Relaxed structures from a DFT study of these cases:
- a single Mo adatom on bare InP(110)
- a 2-atom Mo cluster on bare InP(110)
- a 3-atom Mo cluster on bare InP(110)

They can include metastable forms and reference structures, such as a clean host or a free molecule. Learned potentials proposed many of the starting structures, and made any amorphous part.

A slab (In30MoP30, net moment 4 μB), relaxed in r2SCAN+rVV10 with the first 24 atoms held:
61
Lattice="12.4857 0 0 0 11.7716 0 0 0 27.3" pbc="T T F"
P 2.081 1.657 2.001
P 6.243 1.657 2.001
P 10.405 1.657 2.001
P 2.081 7.543 2.001
P 6.243 7.543 2.001
P 10.405 7.543 2.001
In 0 0.414 2.651
In 4.162 0.414 2.651
In 8.324 0.414 2.651
In 0 6.3 2.651
In 4.162 6.3 2.651
In 8.324 6.3 2.651
In 2.081 2.927 4.232
In 6.243 2.927 4.232
In 10.405 2.927 4.232
In 2.081 8.813 4.232
In 6.243 8.813 4.232
In 10.405 8.813 4.232
P 0 4.406 4.312
P 4.162 4.406 4.312
P 8.324 4.406 4.312
P 0 10.292 4.312
P 4.162 10.292 4.312
P 8.324 10.292 4.312
In 0.008 0.016 6.391
In 4.151 0.017 6.39
In 8.323 0.035 6.393
P 2.08 1.534 6.412
P 6.229 1.508 6.374
P 10.416 1.509 6.374
In 4.166 5.879 6.403
In 8.324 5.878 6.387
In 12.48 5.876 6.404
P 2.08 7.372 6.383
P 6.247 7.382 6.382
P 10.401 7.381 6.382
P 8.324 4.322 8.427
P 4.201 4.415 8.504
P 12.445 4.412 8.506
In 2.082 8.821 8.505
In 6.282 8.883 8.469
In 10.366 8.88 8.471
P 0.007 10.294 8.467
P 4.156 10.297 8.468
P 8.325 10.42 8.535
In 6.246 2.826 8.591
In 10.399 2.824 8.593
In 2.081 2.97 8.578
In 8.325 6.209 10.033
In 0.055 0.418 10.138
In 4.107 0.419 10.141
In 0.023 6.344 10.122
In 4.14 6.345 10.123
Mo 8.314 0.24 10.344
P 10.359 1.433 10.719
P 6.278 1.451 10.727
P 10.338 7.549 10.711
P 6.312 7.55 10.709
P 2.08 1.7 10.815
P 2.082 7.611 10.791
In 8.321 9.519 11.763

A slab (In30MoP30, net moment 2 μB), relaxed in PBEsol with the first 24 atoms held:
61
Lattice="12.4857 0 0 0 11.7716 0 0 0 27.3" pbc="T T F"
P 2.081 1.657 2.001
P 6.243 1.657 2.001
P 10.405 1.657 2.001
P 2.081 7.543 2.001
P 6.243 7.543 2.001
P 10.405 7.543 2.001
In 0 0.414 2.651
In 4.162 0.414 2.651
In 8.324 0.414 2.651
In 0 6.3 2.651
In 4.162 6.3 2.651
In 8.324 6.3 2.651
In 2.081 2.927 4.232
In 6.243 2.927 4.232
In 10.405 2.927 4.232
In 2.081 8.813 4.232
In 6.243 8.813 4.232
In 10.405 8.813 4.232
P 0 4.406 4.312
P 4.162 4.406 4.312
P 8.324 4.406 4.312
P 0 10.292 4.312
P 4.162 10.292 4.312
P 8.324 10.292 4.312
In 0.016 0.033 6.369
In 4.146 0.033 6.369
In 8.324 0.065 6.36
P 2.081 1.539 6.405
P 6.226 1.513 6.363
P 10.422 1.513 6.363
In 4.167 5.841 6.427
In 12.48 5.841 6.427
In 8.324 5.884 6.398
P 2.081 7.346 6.382
P 6.236 7.366 6.36
P 10.412 7.366 6.361
P 0.016 10.287 8.423
P 4.147 10.287 8.423
P 8.324 10.315 8.416
P 4.251 4.338 8.522
P 12.396 4.338 8.522
P 8.324 4.418 8.498
In 2.081 8.787 8.504
In 6.223 8.819 8.459
In 10.425 8.819 8.46
In 6.358 2.769 8.612
In 10.29 2.769 8.612
In 2.081 2.966 8.565
Mo 8.324 0.517 9.73
In 0.03 0.376 10.114
In 4.133 0.376 10.114
In 4.168 6.342 10.063
In 12.48 6.342 10.063
In 8.324 6.369 10.065
P 6.265 7.64 10.746
P 10.383 7.64 10.746
P 6.389 1.295 10.776
P 10.259 1.293 10.775
P 2.082 1.663 10.789
P 2.081 7.559 10.757
In 8.322 9.935 11.523

A slab (In30MoP30, net moment 2 μB), relaxed in rev-vdW-DF2 with the first 24 atoms held:
61
Lattice="12.4857 0 0 0 11.7716 0 0 0 27.3" pbc="T T F"
P 2.081 1.657 2.001
P 6.243 1.657 2.001
P 10.405 1.657 2.001
P 2.081 7.543 2.001
P 6.243 7.543 2.001
P 10.405 7.543 2.001
In 0 0.414 2.651
In 4.162 0.414 2.651
In 8.324 0.414 2.651
In 0 6.3 2.651
In 4.162 6.3 2.651
In 8.324 6.3 2.651
In 2.081 2.927 4.232
In 6.243 2.927 4.232
In 10.405 2.927 4.232
In 2.081 8.813 4.232
In 6.243 8.813 4.232
In 10.405 8.813 4.232
P 0 4.406 4.312
P 4.162 4.406 4.312
P 8.324 4.406 4.312
P 0 10.292 4.312
P 4.162 10.292 4.312
P 8.324 10.292 4.312
In 0.004 0.004 6.426
In 4.158 0.004 6.426
In 8.324 0.009 6.424
P 2.081 1.527 6.434
P 6.236 1.51 6.395
P 10.412 1.51 6.395
In 4.165 5.866 6.442
In 8.324 5.88 6.416
In 12.482 5.866 6.442
P 2.081 7.378 6.419
P 6.245 7.394 6.417
P 10.403 7.394 6.417
P 8.324 4.341 8.487
P 4.166 10.284 8.522
P 12.482 10.284 8.522
In 6.258 2.812 8.63
In 10.39 2.813 8.63
In 2.081 2.911 8.64
P 4.196 4.394 8.568
P 12.453 4.394 8.569
In 2.081 8.795 8.583
In 6.287 8.835 8.566
In 10.361 8.835 8.567
P 8.324 10.427 8.601
In 8.324 6.204 10.161
In 0.025 6.317 10.237
In 4.138 6.316 10.237
In 4.176 0.341 10.311
In 12.472 0.342 10.31
Mo 8.323 0.078 10.489
P 6.437 1.427 10.806
P 10.21 1.425 10.806
P 2.082 1.663 10.912
P 2.082 7.621 10.912
P 6.305 7.557 10.857
P 10.344 7.558 10.858
In 8.322 9.466 12.065

A slab (In30Mo2P30), relaxed in r2SCAN+rVV10 with the first 24 atoms held:
62
Lattice="12.4857 0 0 0 11.7716 0 0 0 27.3" pbc="T T F"
P 2.081 1.657 2.001
P 6.243 1.657 2.001
P 10.405 1.657 2.001
P 2.081 7.543 2.001
P 6.243 7.543 2.001
P 10.405 7.543 2.001
In 0 0.414 2.651
In 4.162 0.414 2.651
In 8.324 0.414 2.651
In 0 6.3 2.651
In 4.162 6.3 2.651
In 8.324 6.3 2.651
In 2.081 2.927 4.232
In 6.243 2.927 4.232
In 10.405 2.927 4.232
In 2.081 8.813 4.232
In 6.243 8.813 4.232
In 10.405 8.813 4.232
P 0 4.406 4.312
P 4.162 4.406 4.312
P 8.324 4.406 4.312
P 0 10.292 4.312
P 4.162 10.292 4.312
P 8.324 10.292 4.312
P 2.131 1.484 6.337
In 8.273 5.982 6.335
In 4.219 0.002 6.395
P 6.27 1.529 6.403
P 10.41 1.465 6.381
In 4.135 5.919 6.383
In 12.453 5.856 6.43
P 2.036 7.399 6.423
P 10.401 7.397 6.403
P 6.192 7.454 6.405
In 8.317 11.746 6.415
In 0.07 11.769 6.39
P 8.159 4.58 8.447
In 2.105 2.875 8.454
In 10.085 3.031 8.461
P 4.106 4.43 8.462
In 10.425 8.87 8.538
P 4.162 10.344 8.51
P 0.018 10.382 8.544
In 6.185 2.96 8.557
P 12.409 4.359 8.614
In 2.08 8.851 8.575
In 6.262 8.878 8.581
P 8.341 10.365 8.554
Mo 11.137 0.587 9.162
In 8.499 0.706 10.126
Mo 12.31 2.23 10.144
In 4.144 6.315 10.139
In 4.228 0.495 10.161
In 8.309 6.424 10.168
In 12.478 6.357 10.173
P 2.094 1.693 10.828
P 6.3 1.767 10.818
P 2.082 7.582 10.81
P 6.194 7.593 10.81
P 10.411 7.623 10.797
In 0.628 11.096 11.518
P 10.895 0.852 11.565

A slab (In30Mo2P30), relaxed in PBEsol with the first 24 atoms held:
62
Lattice="12.4857 0 0 0 11.7716 0 0 0 27.3" pbc="T T F"
P 2.081 1.657 2.001
P 6.243 1.657 2.001
P 10.405 1.657 2.001
P 2.081 7.543 2.001
P 6.243 7.543 2.001
P 10.405 7.543 2.001
In 0 0.414 2.651
In 4.162 0.414 2.651
In 8.324 0.414 2.651
In 0 6.3 2.651
In 4.162 6.3 2.651
In 8.324 6.3 2.651
In 2.081 2.927 4.232
In 6.243 2.927 4.232
In 10.405 2.927 4.232
In 2.081 8.813 4.232
In 6.243 8.813 4.232
In 10.405 8.813 4.232
P 0 4.406 4.312
P 4.162 4.406 4.312
P 8.324 4.406 4.312
P 0 10.292 4.312
P 4.162 10.292 4.312
P 8.324 10.292 4.312
In 0.054 0.102 6.296
P 2.175 1.478 6.308
In 8.281 6.015 6.305
In 4.25 0.001 6.379
In 8.332 0.01 6.386
P 6.274 1.551 6.401
In 12.445 5.827 6.428
In 4.123 5.908 6.386
P 2.02 7.382 6.384
P 6.172 7.446 6.386
P 10.416 7.4 6.392
P 10.374 1.557 6.481
P 8.016 4.707 8.446
In 2.175 2.783 8.466
P 4.068 4.456 8.492
In 2.049 8.884 8.467
In 6.192 8.88 8.545
In 10.401 8.87 8.518
P 8.296 10.314 8.467
P 4.125 10.371 8.489
P 12.448 10.43 8.524
In 6.141 2.985 8.553
P 12.448 4.322 8.561
Mo 11.085 0.694 8.789
In 9.932 3.253 8.877
Mo 12.259 2.238 9.894
In 8.455 0.628 9.978
In 4.174 0.579 10.095
In 12.448 6.343 10.087
In 4.071 6.405 10.113
In 8.215 6.543 10.17
P 1.988 7.685 10.733
P 1.97 1.581 10.839
P 6.308 1.752 10.772
P 10.396 7.629 10.764
P 6.101 7.695 10.826
P 10.838 0.724 11.229
In 0.495 11.042 11.152

A slab (In30Mo2P30), relaxed in rev-vdW-DF2 with the first 24 atoms held:
62
Lattice="12.4857 0 0 0 11.7716 0 0 0 27.3" pbc="T T F"
P 2.081 1.657 2.001
P 6.243 1.657 2.001
P 10.405 1.657 2.001
P 2.081 7.543 2.001
P 6.243 7.543 2.001
P 10.405 7.543 2.001
In 0 0.414 2.651
In 4.162 0.414 2.651
In 8.324 0.414 2.651
In 0 6.3 2.651
In 4.162 6.3 2.651
In 8.324 6.3 2.651
In 2.081 2.927 4.232
In 6.243 2.927 4.232
In 10.405 2.927 4.232
In 2.081 8.813 4.232
In 6.243 8.813 4.232
In 10.405 8.813 4.232
P 0 4.406 4.312
P 4.162 4.406 4.312
P 8.324 4.406 4.312
P 0 10.292 4.312
P 4.162 10.292 4.312
P 8.324 10.292 4.312
P 10.364 1.457 6.311
P 2.083 1.457 6.358
P 6.248 1.531 6.431
In 4.173 5.938 6.402
In 8.331 5.914 6.412
P 6.254 7.437 6.428
P 10.426 7.408 6.449
In 8.283 11.722 6.445
In 4.195 11.765 6.425
In 12.476 5.852 6.464
P 2.054 7.418 6.467
In 12.46 11.751 6.481
In 2.214 2.894 8.446
In 10.292 2.784 8.505
P 8.359 4.444 8.521
P 4.208 4.457 8.494
In 6.285 2.946 8.617
In 6.282 8.833 8.631
In 10.413 8.847 8.629
P 4.166 10.323 8.556
P 8.333 10.368 8.609
P 12.484 4.321 8.682
In 2.06 8.841 8.662
P 12.48 10.418 8.696
Mo 11.274 0.507 9.771
In 4.338 0.483 10.207
In 4.155 6.299 10.249
In 8.555 0.643 10.326
In 8.342 6.316 10.252
In 12.48 6.298 10.301
Mo 0.069 2.298 10.362
P 6.356 1.795 10.932
P 2.357 1.942 10.939
P 2.081 7.592 10.929
P 6.243 7.567 10.898
P 10.408 7.6 10.916
In 1.051 11.293 11.887
P 11.358 1.264 12.057

A slab (In30Mo3P30), relaxed in r2SCAN+rVV10 with the first 24 atoms held:
63
Lattice="12.4857 0 0 0 11.7716 0 0 0 27.3" pbc="T T F"
P 2.081 1.657 2.001
P 6.243 1.657 2.001
P 10.405 1.657 2.001
P 2.081 7.543 2.001
P 6.243 7.543 2.001
P 10.405 7.543 2.001
In 0 0.414 2.651
In 4.162 0.414 2.651
In 8.324 0.414 2.651
In 0 6.3 2.651
In 4.162 6.3 2.651
In 8.324 6.3 2.651
In 2.081 2.927 4.232
In 6.243 2.927 4.232
In 10.405 2.927 4.232
In 2.081 8.813 4.232
In 6.243 8.813 4.232
In 10.405 8.813 4.232
P 0 4.406 4.312
P 4.162 4.406 4.312
P 8.324 4.406 4.312
P 0 10.292 4.312
P 4.162 10.292 4.312
P 8.324 10.292 4.312
In 0.022 0.046 6.34
P 10.425 1.509 6.337
P 10.406 7.28 6.252
In 4.138 0.006 6.419
In 8.366 0.003 6.402
P 2.082 1.546 6.395
P 6.258 1.455 6.406
In 0.067 5.868 6.405
In 4.129 5.878 6.402
In 8.262 5.867 6.41
P 2.092 7.425 6.431
P 6.208 7.447 6.455
In 10.557 2.998 8.404
In 6.297 2.942 8.498
P 4.171 4.325 8.468
P 8.386 4.364 8.472
In 10.445 8.395 8.487
P 8.374 10.287 8.503
In 1.973 2.968 8.557
P 0.012 4.623 8.621
P 4.053 10.394 8.61
In 6.231 8.852 8.679
P 12.372 10.816 8.682
In 2.03 7.907 9.028
Mo 1.96 10.974 9.745
Mo 10.223 10.926 9.834
In 4.331 6.433 9.883
In 8.63 6.424 9.984
In 4.38 0.56 10.382
Mo 12.415 9.233 10.42
P 10.576 1.491 10.453
In 11.767 6.44 10.519
P 1.915 1.381 10.646
In 8.162 0.63 10.766
P 6.432 7.465 10.806
P 6.19 2.09 10.973
P 1.929 9.607 11.573
P 10.565 9.844 11.785
In 12.175 0.446 12.491

A slab (In30Mo3P30), relaxed in PBEsol with the first 24 atoms held:
63
Lattice="12.4857 0 0 0 11.7716 0 0 0 27.3" pbc="T T F"
P 2.081 1.657 2.001
P 6.243 1.657 2.001
P 10.405 1.657 2.001
P 2.081 7.543 2.001
P 6.243 7.543 2.001
P 10.405 7.543 2.001
In 0 0.414 2.651
In 4.162 0.414 2.651
In 8.324 0.414 2.651
In 0 6.3 2.651
In 4.162 6.3 2.651
In 8.324 6.3 2.651
In 2.081 2.927 4.232
In 6.243 2.927 4.232
In 10.405 2.927 4.232
In 2.081 8.813 4.232
In 6.243 8.813 4.232
In 10.405 8.813 4.232
P 0 4.406 4.312
P 4.162 4.406 4.312
P 8.324 4.406 4.312
P 0 10.292 4.312
P 4.162 10.292 4.312
P 8.324 10.292 4.312
P 10.398 7.268 6.237
In 0.024 0.069 6.318
P 10.421 1.516 6.334
In 4.134 0.013 6.409
In 8.359 0.02 6.386
P 6.251 1.464 6.402
P 2.086 1.556 6.389
In 0.066 5.871 6.4
In 4.136 5.877 6.398
In 8.259 5.854 6.416
P 2.097 7.415 6.408
P 6.215 7.445 6.449
In 10.559 2.98 8.415
In 10.47 8.432 8.44
In 6.285 2.944 8.495
In 1.972 2.976 8.546
P 4.167 4.338 8.474
P 8.389 4.351 8.484
P 8.382 10.315 8.489
P 0.003 4.622 8.612
P 4.049 10.365 8.579
In 6.248 8.863 8.659
P 12.403 10.842 8.659
In 2.072 7.986 8.966
Mo 1.997 10.976 9.725
In 4.345 6.479 9.836
Mo 10.253 10.943 9.774
In 8.643 6.46 9.929
In 4.371 0.535 10.381
In 11.822 6.487 10.448
Mo 12.427 9.243 10.361
P 10.642 1.459 10.46
P 1.887 1.378 10.613
In 8.188 0.642 10.69
P 6.45 7.482 10.783
P 6.195 2.06 10.953
P 1.921 9.608 11.555
P 10.544 9.799 11.697
In 12.303 0.211 12.417

A slab (In30Mo3P30), relaxed in rev-vdW-DF2 with the first 24 atoms held:
63
Lattice="12.4857 0 0 0 11.7716 0 0 0 27.3" pbc="T T F"
P 2.081 1.657 2.001
P 6.243 1.657 2.001
P 10.405 1.657 2.001
P 2.081 7.543 2.001
P 6.243 7.543 2.001
P 10.405 7.543 2.001
In 0 0.414 2.651
In 4.162 0.414 2.651
In 8.324 0.414 2.651
In 0 6.3 2.651
In 4.162 6.3 2.651
In 8.324 6.3 2.651
In 2.081 2.927 4.232
In 6.243 2.927 4.232
In 10.405 2.927 4.232
In 2.081 8.813 4.232
In 6.243 8.813 4.232
In 10.405 8.813 4.232
P 0 4.406 4.312
P 4.162 4.406 4.312
P 8.324 4.406 4.312
P 0 10.292 4.312
P 4.162 10.292 4.312
P 8.324 10.292 4.312
In 0.001 0.06 6.365
P 2.079 1.555 6.398
P 10.408 1.551 6.392
In 0.001 5.887 6.401
In 4.187 5.863 6.45
In 8.293 5.861 6.45
P 2.091 7.366 6.363
P 10.392 7.36 6.355
In 4.11 11.754 6.448
In 8.373 11.757 6.443
P 6.241 1.439 6.452
P 6.242 7.485 6.523
In 10.516 2.983 8.544
In 6.242 2.861 8.613
In 1.965 2.99 8.553
P 4.158 4.348 8.576
P 8.328 4.347 8.574
P 12.481 4.635 8.623
P 3.954 10.29 8.586
P 8.543 10.301 8.584
P 0.006 10.832 8.746
In 2.079 8.217 8.792
In 10.424 8.239 8.768
In 6.253 8.982 8.767
Mo 2.055 11.016 9.927
Mo 10.441 11.025 9.928
In 4.163 6.537 9.956
In 8.36 6.533 9.963
P 1.178 1.448 10.522
P 11.313 1.458 10.52
Mo -0.001 9.244 10.507
In 12.452 6.447 10.6
In 4.252 0.568 10.823
In 8.25 0.591 10.821
P 6.258 7.592 10.948
P 6.243 2.063 11.109
P 1.869 9.804 11.897
P 10.649 9.843 11.913
In 0.057 11.671 12.956
